Relaxed surfaces of NbTa3 (Pm-3n)

Miller indices refer to the conventional cell with roughly a = 5.3 Å. A slab's termination, or an adsorbate's site, needn't be the most stable one. Unless it was free, the lattice is the bulk crystal's, which may come from another functional.

A (100) slab (12 Nb and 36 Ta atoms), relaxed in r2SCAN:
48
Lattice="7.4829 0 0 0 7.4829 0 0 0 30.7736" pbc="T T F"
Ta 1.871 1.871 7.576
Nb 0.012 0.012 8.572
Nb 3.729 3.729 8.572
Ta 4.533 1.084 8.994
Ta 6.692 2.657 8.994
Ta 1.084 4.533 8.994
Ta 2.657 6.692 8.994
Ta 5.612 5.612 9.932
Ta 1.871 1.871 10.162
Ta 6.57 0.943 11.34
Ta 4.654 2.799 11.34
Ta 2.799 4.654 11.34
Ta 0.943 6.57 11.34
Nb 7.471 3.753 11.508
Nb 3.753 7.471 11.508
Ta 5.612 5.612 12.642
Ta 1.871 1.871 12.785
Nb 3.752 3.752 13.98
Nb 7.472 7.472 13.98
Ta 4.675 0.937 14.139
Ta 6.55 2.804 14.139
Ta 0.937 4.675 14.139
Ta 2.804 6.55 14.139
Ta 5.612 5.612 15.35
Ta 1.871 1.871 15.424
Ta 6.546 0.933 16.634
Ta 4.679 2.808 16.634
Ta 2.808 4.679 16.634
Ta 0.933 6.546 16.634
Nb 3.731 0.01 16.793
Nb 0.01 3.731 16.793
Ta 5.612 5.612 17.988
Ta 1.871 1.871 18.131
Nb 0.012 0.012 19.266
Nb 3.73 3.73 19.266
Ta 4.684 0.912 19.434
Ta 6.54 2.829 19.434
Ta 0.912 4.684 19.434
Ta 2.829 6.54 19.434
Ta 5.612 5.612 20.611
Ta 1.871 1.871 20.841
Ta 6.399 0.791 21.779
Ta 4.826 2.95 21.779
Ta 2.95 4.826 21.779
Ta 0.791 6.399 21.779
Nb 7.471 3.754 22.201
Nb 3.754 7.471 22.201
Ta 5.612 5.612 23.198

A (100) slab (6 Nb and 18 Ta atoms), relaxed in r2SCAN with the first 8 atoms held:
24
Lattice="5.2912 0 0 0 5.2912 0 0 0 29.4508" pbc="T T F"
Ta 0 2.646 12.741
Nb 0 0 14.064
Ta 2.646 1.323 14.064
Ta 2.646 3.968 14.064
Ta 0 2.646 15.387
Ta 1.323 0 16.71
Ta 3.968 0 16.71
Nb 2.646 2.646 16.71
Ta 0 2.646 7.569
Nb 0 0 8.516
Ta 2.646 1.335 8.972
Ta 2.646 3.956 8.972
Ta 0 2.646 10.088
Ta 1.313 0 11.394
Ta 3.978 0 11.394
Nb 2.646 2.646 11.475
Ta 0 2.646 18.051
Nb 0 0 19.287
Ta 2.646 1.333 19.357
Ta 2.646 3.958 19.357
Ta 0 2.646 20.778
Ta 1.365 0 21.687
Ta 3.926 0 21.687
Nb 2.646 2.646 22.099

A (210) slab (20 Nb and 60 Ta atoms), relaxed in r2SCAN:
80
Lattice="5.2912 0 0 0 23.663 0 0 0 26.7315" pbc="T T F"
Nb 0 0.144 7.723
Ta 0 4.865 8.297
Ta 0 16.754 8.309
Nb 2.646 15.416 8.5
Nb 2.646 3.444 8.551
Ta 2.646 0.344 8.738
Ta 2.646 6.139 8.683
Ta 2.646 12.112 8.715
Ta 2.646 18.037 8.704
Ta 1.329 9.482 8.892
Ta 3.962 9.482 8.892
Ta 1.286 21.421 8.939
Ta 4.005 21.421 8.939
Ta 0 2.468 9.411
Ta 0 14.383 9.412
Nb 0 7.061 9.725
Nb 0 18.921 9.75
Ta 0 11.83 10.212
Ta 0 0.035 10.512
Ta 2.646 13.723 10.801
Ta 2.646 7.606 10.922
Ta 2.646 1.852 10.995
Ta 1.325 4.708 11.013
Ta 3.966 4.708 11.013
Nb 2.646 10.67 11.026
Ta 1.321 16.566 11.037
Ta 3.97 16.566 11.037
Ta 2.646 19.47 10.982
Nb 2.646 22.502 11.185
Ta 0 9.445 11.548
Ta 0 21.281 11.64
Nb 0 14.145 12.164
Nb 0 2.379 12.277
Ta 0 7.054 12.73
Ta 0 18.909 12.772
Ta 2.646 8.83 13.333
Ta 1.313 11.784 13.306
Ta 3.979 11.784 13.306
Ta 2.646 14.827 13.298
Ta 1.313 0.047 13.425
Ta 3.979 0.047 13.425
Ta 2.646 3.001 13.399
Nb 2.646 5.916 13.366
Nb 2.646 17.747 13.366
Ta 2.646 20.668 13.433
Ta 0 4.778 14.001
Ta 0 16.585 13.96
Nb 0 9.452 14.454
Nb 0 21.35 14.567
Ta 0 14.214 15.092
Ta 0 2.387 15.183
Nb 2.646 12.993 15.546
Nb 2.646 1.161 15.705
Ta 1.325 7.123 15.718
Ta 3.966 7.123 15.718
Ta 2.646 9.979 15.736
Ta 2.646 16.024 15.749
Ta 1.321 18.929 15.694
Ta 3.97 18.929 15.694
Ta 2.646 4.226 15.81
Ta 2.646 21.771 15.931
Ta 0 11.796 16.219
Ta 0 0.002 16.519
Nb 0 4.77 17.007
Nb 0 16.573 16.981
Ta 0 9.364 17.32
Ta 0 21.112 17.319
Ta 1.329 2.349 17.84
Ta 3.962 2.349 17.84
Ta 1.286 14.074 17.792
Ta 4.005 14.074 17.792
Ta 2.646 5.692 18.048
Ta 2.646 11.488 17.994
Ta 2.646 17.457 18.028
Ta 2.646 23.383 18.016
Nb 2.646 8.388 18.181
Nb 2.646 20.079 18.231
Ta 0 6.966 18.435
Ta 0 18.741 18.423
Nb 0 11.687 19.008

A (110) slab (6 Nb and 18 Ta atoms), relaxed in r2SCAN with the first 8 atoms held:
24
Lattice="5.2912 0 0 0 7.4829 0 0 0 25.189" pbc="T T F"
Ta 0 4.677 11.191
Ta 2.646 6.548 11.191
Nb 0 0 12.127
Nb 2.646 3.741 12.127
Ta 2.646 0.935 13.062
Ta 0 2.806 13.062
Ta 1.323 5.612 13.998
Ta 3.968 5.612 13.998
Ta 0 1.273 7.726
Ta 2.646 2.468 7.726
Nb 0 3.825 8.364
Nb 2.646 7.4 8.364
Ta 2.646 4.493 9.416
Ta 0 6.731 9.416
Ta 1.323 1.871 10.341
Ta 3.968 1.871 10.341
Ta 0 0.903 14.932
Ta 2.646 2.838 14.932
Nb 0 3.873 15.903
Nb 2.646 7.352 15.903
Ta 2.646 4.733 16.846
Ta 0 6.491 16.846
Ta 1.323 1.871 17.345
Ta 3.968 1.871 17.345

A (211) slab (10 Nb and 30 Ta atoms), relaxed in r2SCAN:
40
Lattice="7.4829 0 0 0 9.1647 0 0 0 24.6206" pbc="T T F"
Ta 2.439 3.915 7.815
Ta 5.044 8.498 7.815
Nb 7.384 2.883 7.946
Nb 0.099 7.466 7.946
Ta 1.96 0.468 8.148
Ta 5.523 5.051 8.148
Ta 4.524 2.306 8.697
Ta 2.958 6.888 8.697
Ta 6.587 0.783 9.642
Ta 0.896 5.365 9.642
Ta 1.789 2.259 10.11
Ta 5.694 6.841 10.11
Nb 3.705 4.567 10.178
Nb 3.778 9.149 10.178
Ta 6.544 3.773 10.67
Ta 0.939 8.355 10.67
Ta 4.664 2.292 11.763
Ta 2.819 6.874 11.763
Nb 0 1.527 12.31
Ta 1.828 3.819 12.31
Nb 0 6.11 12.31
Ta 5.655 8.401 12.31
Ta 2.819 0.763 12.858
Ta 4.664 5.345 12.858
Ta 6.544 3.864 13.951
Ta 0.939 8.447 13.951
Nb 3.705 3.071 14.442
Nb 3.778 7.653 14.442
Ta 5.694 0.796 14.511
Ta 1.789 5.379 14.511
Ta 0.896 2.272 14.978
Ta 6.587 6.855 14.978
Ta 2.958 0.749 15.924
Ta 4.524 5.331 15.924
Ta 5.523 2.587 16.473
Ta 1.96 7.169 16.473
Nb 0.099 0.172 16.674
Nb 7.384 4.754 16.674
Ta 2.439 3.722 16.806
Ta 5.044 8.304 16.806

A (310) slab (28 Nb and 84 Ta atoms), relaxed in r2SCAN:
112
Lattice="5.2912 0 0 0 33.4646 0 0 0 26.6126" pbc="T T F"
Ta 1.317 30.859 7.894
Ta 3.974 30.859 7.894
Ta 2.646 0.021 8.002
Ta 2.646 17.182 7.964
Nb 2.646 3.316 8.2
Ta 0 4.67 8.175
Nb 2.646 19.962 8.188
Ta 0 21.375 8.162
Nb 0 28.426 8.261
Nb 0 11.786 8.45
Ta 2.646 5.896 8.727
Ta 2.646 22.61 8.689
Ta 0 2.181 8.98
Ta 0 18.906 8.973
Ta 1.283 9.239 9.371
Ta 4.008 9.239 9.371
Ta 1.305 26.032 9.399
Ta 3.986 26.032 9.399
Ta 2.646 11.83 9.473
Ta 0 33.017 9.458
Nb 2.646 15.012 9.602
Ta 0 16.42 9.594
Ta 2.646 28.735 9.579
Nb 0 23.38 9.811
Nb 0 6.649 9.867
Nb 2.646 31.77 10.127
Ta 2.646 1.364 10.27
Ta 0 13.867 10.375
Ta 2.646 18.004 10.385
Ta 0 30.5 10.501
Ta 1.327 20.886 10.826
Ta 3.965 20.886 10.826
Ta 1.319 4.148 10.857
Ta 3.972 4.148 10.857
Ta 2.646 23.77 11.108
Ta 2.646 7.043 11.153
Ta 0 11.322 11.206
Ta 0 27.982 11.253
Nb 0 1.587 11.68
Nb 2.646 10.036 11.714
Nb 0 18.396 11.762
Nb 2.646 26.763 11.81
Ta 2.646 13.057 11.888
Ta 0 8.761 12.025
Ta 0 25.461 12.006
Ta 2.646 29.667 12.161
Ta 1.337 15.865 12.294
Ta 3.955 15.865 12.294
Ta 1.31 32.551 12.541
Ta 3.981 32.551 12.541
Ta 0 22.96 12.801
Ta 2.646 2.127 12.884
Ta 0 6.254 12.864
Ta 2.646 18.899 12.901
Nb 0 13.45 13.244
Nb 2.646 5.02 13.306
Nb 2.646 21.752 13.306
Nb 0 30.054 13.368
Ta 0 3.785 13.748
Ta 2.646 7.912 13.729
Ta 2.646 24.605 13.712
Ta 0 20.544 13.812
Ta 1.31 10.953 14.071
Ta 3.981 10.953 14.071
Ta 1.337 27.639 14.318
Ta 3.955 27.639 14.318
Ta 2.646 13.837 14.452
Ta 0 1.278 14.588
Ta 0 18.043 14.606
Ta 2.646 30.447 14.724
Nb 2.646 16.741 14.803
Nb 2.646 0.003 14.899
Nb 0 8.452 14.933
Nb 0 25.108 14.851
Ta 0 15.522 15.36
Ta 0 32.182 15.407
Ta 2.646 2.997 15.459
Ta 2.646 19.734 15.504
Ta 1.319 5.891 15.756
Ta 3.972 5.891 15.756
Ta 1.327 22.618 15.787
Ta 3.965 22.618 15.787
Ta 0 13.004 16.112
Ta 2.646 25.5 16.228
Ta 0 29.637 16.238
Ta 2.646 8.676 16.342
Nb 2.646 11.734 16.486
Nb 0 3.39 16.745
Nb 0 20.123 16.801
Ta 2.646 14.769 17.034
Ta 0 27.084 17.019
Nb 2.646 28.492 17.011
Ta 2.646 31.674 17.14
Ta 1.283 0.8 17.241
Ta 4.008 0.8 17.241
Ta 0 10.487 17.154
Ta 1.305 17.472 17.213
Ta 3.986 17.472 17.213
Ta 0 7.858 17.633
Ta 0 24.598 17.64
Ta 2.646 4.143 17.886
Ta 2.646 20.894 17.923
Nb 0 31.718 18.162
Ta 0 5.369 18.438
Nb 2.646 6.723 18.413
Nb 0 15.078 18.352
Nb 2.646 23.542 18.425
Ta 0 22.129 18.451
Ta 2.646 10.018 18.611
Ta 2.646 26.322 18.649
Ta 1.317 12.645 18.718
Ta 3.974 12.645 18.718

A (111) slab (16 Nb and 48 Ta atoms), relaxed in r2SCAN:
64
Lattice="7.4829 0 0 0 12.9608 0 0 0 27.1195" pbc="T T F"
Ta 5.738 11.114 7.843
Ta 2.381 12.407 7.838
Ta 3.008 8.851 7.854
Nb 7.417 0.239 8.284
Nb 3.669 6.424 8.334
Ta 0.735 7.07 9.033
Ta 0.91 10.181 9.015
Ta 2.095 2.293 9.076
Ta 5.612 8.785 9.108
Ta 4.534 0.471 9.152
Ta 4.941 3.55 9.221
Nb 0.082 4.306 9.578
Nb 3.686 10.794 9.74
Ta 2.883 4.866 10.444
Ta 5.652 6.458 10.443
Ta 1.802 0.044 10.531
Ta 2.762 8.047 10.532
Ta 6.551 1.601 10.571
Ta 6.57 11.358 10.564
Nb 3.747 2.159 11.33
Nb 7.481 8.635 11.307
Ta 0.926 2.813 11.999
Ta 5.691 4.339 12.02
Ta 0.917 5.883 11.982
Ta 4.675 9.162 12.047
Ta 1.881 10.781 12.048
Ta 4.643 12.394 12.051
Nb 0.025 0.025 12.798
Nb 3.754 6.456 12.755
Ta 5.645 2.183 13.546
Ta 2.796 0.539 13.563
Ta 2.804 3.85 13.552
Ta 6.546 6.95 13.568
Ta 1.903 8.618 13.573
Ta 6.538 10.261 13.557
Nb 3.766 10.776 14.321
Nb 0.013 4.344 14.364
Ta 5.622 0.02 15.072
Ta 0.933 1.639 15.072
Ta 4.658 4.918 15.137
Ta 1.95 6.462 15.1
Ta 4.667 7.987 15.121
Ta 0.901 11.368 15.068
Nb 3.739 2.165 15.813
Nb 0.005 8.641 15.789
Ta 2.81 9.2 16.549
Ta 6.504 2.754 16.588
Ta 5.544 10.756 16.589
Ta 2.829 12.404 16.555
Ta 1.91 4.342 16.677
Ta 6.624 5.935 16.676
Nb 7.428 0.006 17.38
Nb 3.823 6.495 17.542
Ta 1.2 7.251 17.899
Ta 1.871 2.016 18.012
Ta 5.836 8.508 18.044
Ta 0.792 10.33 17.968
Ta 4.652 0.62 18.104
Ta 4.476 3.73 18.087
Nb 7.411 4.377 18.785
Nb 3.675 10.561 18.835
Ta 6.75 1.95 19.266
Ta 6.123 11.355 19.282
Ta 1.997 12.647 19.277

A (321) slab (16 Nb and 48 Ta atoms), relaxed in r2SCAN:
64
Lattice="9.1647 0 0 3.0549 11.4303 0 0 0 25.506" pbc="T T F"
Ta 3.476 1.64 7.721
Nb 1.338 3.192 7.775
Nb 6.065 3.361 7.908
Ta 8.496 10.107 7.861
Ta 0.971 0.319 8.05
Ta 2.41 5.67 8.084
Ta 8.137 5.127 8.321
Ta 7.038 7.994 8.4
Ta 3.577 8.71 8.908
Ta 5.383 5.999 9.107
Ta 9.89 7.655 9.141
Nb 10.745 10.64 9.07
Nb 6.093 10.58 9.174
Ta 8.525 2.034 9.358
Ta 5.28 1.039 9.563
Ta 3.85 3.863 9.636
Ta 9.912 4.59 10.237
Ta 2.295 1.828 10.369
Ta 6.841 3.647 10.609
Nb 3.011 6.528 10.604
Ta 8.484 9.43 10.617
Nb 7.68 6.542 10.702
Ta 5.329 8.421 10.943
Ta 3.81 11.222 10.984
Ta 6.901 0.609 11.645
Ta 11.422 9.19 11.601
Ta 6.866 11.054 12.008
Nb 4.607 2.437 12.092
Nb 9.145 2.453 12.118
Ta 5.338 5.309 12.054
Ta 2.308 4.26 12.401
Ta 9.956 7.139 12.403
Ta 8.374 5.108 13.103
Ta 6.857 7.987 13.105
Nb 4.558 9.81 13.414
Nb 9.184 9.794 13.388
Ta 2.299 1.193 13.498
Ta 3.827 6.937 13.452
Ta 8.374 0.207 13.861
Ta 6.907 3.057 13.905
Ta 5.355 1.025 14.523
Ta 3.836 3.826 14.563
Nb 10.649 5.705 14.804
Ta 9.845 2.817 14.889
Nb 6.154 5.719 14.902
Ta 2.324 8.6 14.898
Ta 6.87 10.418 15.137
Ta 8.417 7.657 15.269
Ta 5.315 8.384 15.87
Ta 3.885 11.208 15.943
Ta 9.804 10.213 16.148
Nb 3.071 1.667 16.332
Nb 7.584 1.607 16.436
Ta 8.439 4.591 16.365
Ta 3.782 6.247 16.399
Ta 5.588 3.537 16.598
Ta 2.126 4.253 17.106
Ta 10.192 7.12 17.185
Ta 6.754 6.577 17.422
Ta 5.139 0.497 17.456
Ta 0.669 2.14 17.645
Nb 3.1 8.886 17.598
Nb 7.826 9.055 17.731
Ta 5.688 10.607 17.785

A (221) slab (24 Nb and 72 Ta atoms), relaxed in r2SCAN:
96
Lattice="11.8315 0 0 -4.7326 14.1978 0 0 0 25.4824" pbc="T T F"
Nb 1.209 0.362 7.564
Ta 3.436 2.565 7.766
Ta 6.113 13.196 7.777
Ta 8.227 0.461 8.231
Ta 5.639 8.011 8.33
Nb 2.521 4.937 8.39
Nb 0.044 11.833 8.432
Ta 5.449 4.453 8.524
Ta -0.157 4.563 8.531
Ta -2.782 11.73 8.498
Ta 3.432 11.755 8.528
Ta 10.579 1.531 9.023
Ta 8.103 8.794 8.953
Nb 5.888 1.895 9.088
Ta 3.433 0.336 9.246
Nb 3.439 9.062 9.215
Ta 8.318 3.852 9.254
Ta 0.973 7.465 9.252
Ta 6.039 10.905 9.273
Ta 1.205 2.372 9.71
Ta -1.312 9.506 9.794
Nb 7.131 6.316 9.94
Ta -1.618 6.336 10.003
Ta 1.796 13.284 10.089
Ta -4.032 13.449 10.145
Ta 4.232 6.257 10.202
Nb 4.821 13.376 10.275
Ta 3.57 3.145 10.627
Ta 1.115 10.265 10.577
Ta 8.188 1.775 10.916
Nb -1.186 3.59 10.899
Ta 1.281 5.365 10.926
Ta -1.168 12.433 10.936
Ta 5.876 8.906 11.039
Nb 8.24 10.691 11.074
Ta 5.94 3.928 11.381
Ta 3.567 10.989 11.424
Ta 5.32 0.818 11.802
Nb 0.005 7.885 11.82
Ta 8.842 7.879 11.776
Nb 2.396 0.78 11.919
Ta 11.285 0.822 11.912
Ta 3 7.915 11.858
Ta 8.276 4.761 12.193
Ta 5.893 11.82 12.443
Ta 1.227 3.354 12.713
Ta 5.944 6.874 12.72
Nb 1.177 12.223 12.699
Nb 3.556 5.13 12.784
Ta -1.211 10.479 12.762
Ta 3.506 13.999 12.769
Ta -1.161 5.533 13.039
Ta -3.544 12.592 13.29
Ta 10.011 2.333 13.57
Nb 7.069 2.375 13.563
Ta 1.733 9.438 13.625
Ta 4.145 2.337 13.681
Nb 4.728 9.468 13.662
Ta 7.722 9.474 13.706
Ta 1.166 6.364 14.059
Ta -1.208 13.425 14.101
Nb 8.324 6.662 14.408
Ta -1.144 8.447 14.444
Ta 5.901 4.92 14.546
Ta 1.277 1.38 14.567
Ta 3.452 11.988 14.557
Nb 5.918 13.762 14.584
Ta 5.896 0.01 14.856
Ta 3.618 7.088 14.906
Nb -0.089 3.977 15.207
Ta 8.764 3.904 15.338
Ta 0.5 11.096 15.28
Ta 2.937 4.069 15.394
Nb -2.399 11.037 15.542
Ta 6.35 11.017 15.48
Ta 6.044 7.847 15.689
Ta 8.261 0.783 15.772
Ta 6.032 2.819 16.236
Ta -1.307 6.448 16.209
Ta 3.76 9.888 16.23
Ta -3.586 13.501 16.228
Nb 1.294 8.291 16.268
Nb 3.577 1.26 16.395
Ta 10.718 1.624 16.46
Ta 8.461 8.559 16.53
Ta 1.3 5.598 16.955
Ta 7.515 5.623 16.984
Ta 4.89 12.79 16.951
Ta -0.716 12.9 16.959
Nb 4.689 5.52 17.051
Nb 2.211 12.416 17.092
Ta -0.906 9.341 17.153
Ta 1.239 2.694 17.252
Ta 6.029 0.59 17.716
Ta -1.38 4.157 17.705
Nb 8.256 2.793 17.919
